Relaxed crystal structures

Cs2Au2SnS4 (Fddd), relaxed in r2SCAN:
{"group": "Fddd", "origin": 2, "cell": {"a": 6.184, "b": 14.492, "c": 25.094}, "sites": [["Cs", "16g", 0.125, 0.125, 0.3058], ["Au", "16g", 0.125, 0.125, 0.5624], ["Sn", "8a", 0.125, 0.125, 0.125], ["S", "32h", 0.085, 0.2747, 0.433]]}

CsGaSn2S6 (P1), relaxed in r2SCAN:
{"group": "P1", "cell": {"a": 6.697, "b": 6.734, "c": 6.636, "alpha": 101.35, "beta": 99.12, "gamma": 100.5}, "sites": [["Cs", "1a", 0, 0, 0], ["Ga", "1a", 0.1949, 0.4709, 0.6229], ["Sn", "1a", 0.6154, 0.2108, 0.4862], ["Sn", "1a", 0.4563, 0.6177, 0.1979], ["S", "1a", 0.1359, 0.5736, 0.3156], ["S", "1a", 0.2848, 0.1572, 0.584], ["S", "1a", 0.5761, 0.296, 0.1454], ["S", "1a", 0.4204, 0.7308, 0.8761], ["S", "1a", 0.8936, 0.4376, 0.7491], ["S", "1a", 0.7348, 0.8874, 0.432]]}

Cs2Sn5S11 (P1), relaxed in r2SCAN:
{"group": "P1", "cell": {"a": 6.628, "b": 9.045, "c": 10.085, "alpha": 96.74, "beta": 105.13, "gamma": 106.92}, "sites": [["Cs", "1a", 0, 0, 0], ["Cs", "1a", 0.3083, 0.6608, 0.5806], ["Sn", "1a", 0.8452, 0.5031, 0.0986], ["Sn", "1a", 0.1134, 0.0941, 0.6214], ["Sn", "1a", 0.4629, 0.7449, 0.1511], ["Sn", "1a", 0.7606, 0.3342, 0.7097], ["Sn", "1a", 0.7067, 0.1902, 0.3313], ["S", "1a", 0.6206, 0.2355, 0.0934], ["S", "1a", 0.8962, 0.8507, 0.6316], ["S", "1a", 0.2195, 0.5032, 0.1918], ["S", "1a", 0.4933, 0.0897, 0.7071], ["S", "1a", 0.8267, 0.7167, 0.2543], ["S", "1a", 0.1278, 0.3212, 0.7907], ["S", "1a", 0.4346, 0.946, 0.3277], ["S", "1a", 0.7389, 0.5515, 0.8632], ["S", "1a", 0.0827, 0.1898, 0.4002], ["S", "1a", 0.4005, 0.8147, 0.9381], ["S", "1a", 0.6901, 0.4124, 0.4843]]}

CsSn2BS6 (P1), relaxed in r2SCAN:
{"group": "P1", "cell": {"a": 6.446, "b": 6.848, "c": 6.355, "alpha": 106.63, "beta": 96.1, "gamma": 99.52}, "sites": [["Cs", "1a", 0, 0, 0], ["B", "1a", 0.1886, 0.46, 0.6544], ["Sn", "1a", 0.6181, 0.2199, 0.5079], ["Sn", "1a", 0.439, 0.5978, 0.2238], ["S", "1a", 0.1303, 0.5567, 0.4008], ["S", "1a", 0.2646, 0.1913, 0.6027], ["S", "1a", 0.5774, 0.28, 0.1488], ["S", "1a", 0.3878, 0.6828, 0.8804], ["S", "1a", 0.9223, 0.4436, 0.777], ["S", "1a", 0.7269, 0.8861, 0.4418]]}

CsLiSn2S5 (P1), relaxed in r2SCAN:
{"group": "P1", "cell": {"a": 7.038, "b": 8.848, "c": 9.5, "alpha": 112.96, "beta": 90.13, "gamma": 75.02}, "sites": [["Cs", "1a", 0.012, 0.963, 0.988], ["Cs", "1a", 0.367, 0.3179, 0.0583], ["Li", "1a", 0.2678, 0.0104, 0.4397], ["Li", "1a", 0.1302, 0.4876, 0.5651], ["Sn", "1a", 0.8862, 0.7637, 0.3223], ["Sn", "1a", 0.7401, 0.2557, 0.4936], ["Sn", "1a", 0.537, 0.7577, 0.6504], ["Sn", "1a", 0.8266, 0.5216, 0.8948], ["S", "1a", 0.787, 0.5155, 0.1479], ["S", "1a", 0.201, 0.7573, 0.2493], ["S", "1a", 0.6195, 0.0144, 0.3325], ["S", "1a", 0.0459, 0.2423, 0.3859], ["S", "1a", 0.4734, 0.4877, 0.477], ["S", "1a", 0.8715, 0.753, 0.5747], ["S", "1a", 0.2861, 0.0019, 0.6902], ["S", "1a", 0.7216, 0.2666, 0.7523], ["S", "1a", 0.141, 0.5175, 0.8216], ["S", "1a", 0.5684, 0.7751, 0.9113]]}

Cs2Sn5S11 (P1), no spin, relaxed in r2SCAN:
{"group": "P1", "cell": {"a": 6.851, "b": 6.69, "c": 12.362, "alpha": 79.87, "beta": 92.39, "gamma": 99.66}, "sites": [["Cs", "1a", 0, 0, 0], ["Cs", "1a", 0.7996, 0.5957, 0.6081], ["Sn", "1a", 0.7003, 0.3804, 0.2439], ["Sn", "1a", 0.5286, 0.0032, 0.7776], ["Sn", "1a", 0.2537, 0.5999, 0.3238], ["Sn", "1a", 0.5929, 0.4617, 0.9312], ["Sn", "1a", 0.3548, 0.0714, 0.4754], ["S", "1a", 0.5085, 0.2206, 0.1079], ["S", "1a", 0.0414, 0.4761, 0.1797], ["S", "1a", 0.5947, 0.6998, 0.2668], ["S", "1a", 0.1345, 0.9121, 0.3439], ["S", "1a", 0.7, 0.1602, 0.4222], ["S", "1a", 0.2335, 0.3799, 0.5015], ["S", "1a", 0.3099, 0.8327, 0.6422], ["S", "1a", 0.8436, 0.0719, 0.7113], ["S", "1a", 0.3662, 0.2893, 0.8054], ["S", "1a", 0.925, 0.5191, 0.8986], ["S", "1a", 0.449, 0.7647, 0.9492]]}

CsInSn2Se6 (P1), relaxed in r2SCAN:
{"group": "P1", "cell": {"a": 7.088, "b": 7.015, "c": 7.109, "alpha": 99.23, "beta": 100.71, "gamma": 100.89}, "sites": [["Cs", "1a", 0, 0, 0], ["In", "1a", 0.1885, 0.4694, 0.6075], ["Sn", "1a", 0.6035, 0.198, 0.47], ["Sn", "1a", 0.4544, 0.6203, 0.185], ["Se", "1a", 0.1204, 0.568, 0.2682], ["Se", "1a", 0.2744, 0.1237, 0.5617], ["Se", "1a", 0.5684, 0.2936, 0.1338], ["Se", "1a", 0.4316, 0.7529, 0.8728], ["Se", "1a", 0.868, 0.428, 0.7422], ["Se", "1a", 0.7358, 0.8803, 0.4269]]}

CsSn2BS6 (P1), relaxed in r2SCAN:
{"group": "P1", "cell": {"a": 6.385, "b": 8.327, "c": 10.259, "alpha": 90.5, "beta": 91.39, "gamma": 105.67}, "sites": [["Cs", "1a", 0, 0, 0], ["Cs", "1a", -0.0258, 0.5005, 0.5042], ["B", "1a", 0.2105, 0.5496, 0.0897], ["B", "1a", 0.6123, 0.8377, 0.6403], ["Sn", "1a", 0.6285, 0.3529, 0.1386], ["Sn", "1a", 0.4548, 0.4423, 0.804], ["Sn", "1a", 0.178, 0.0294, 0.5863], ["Sn", "1a", 0.4702, 0.8907, 0.3042], ["S", "1a", 0.1366, 0.4722, 0.9113], ["S", "1a", 0.2914, 0.3975, 0.209], ["S", "1a", 0.5762, 0.2304, 0.9217], ["S", "1a", 0.4177, 0.7692, 0.0866], ["S", "1a", 0.9444, 0.5927, 0.1547], ["S", "1a", 0.7301, 0.6979, 0.7577], ["S", "1a", 0.1292, 0.9431, 0.3597], ["S", "1a", 0.3429, 0.8538, 0.7152], ["S", "1a", 0.5798, 0.7271, 0.4715], ["S", "1a", 0.3895, 0.3201, 0.5852], ["S", "1a", 0.8276, 0.0525, 0.6555], ["S", "1a", 0.7448, 0.1556, 0.2772]]}
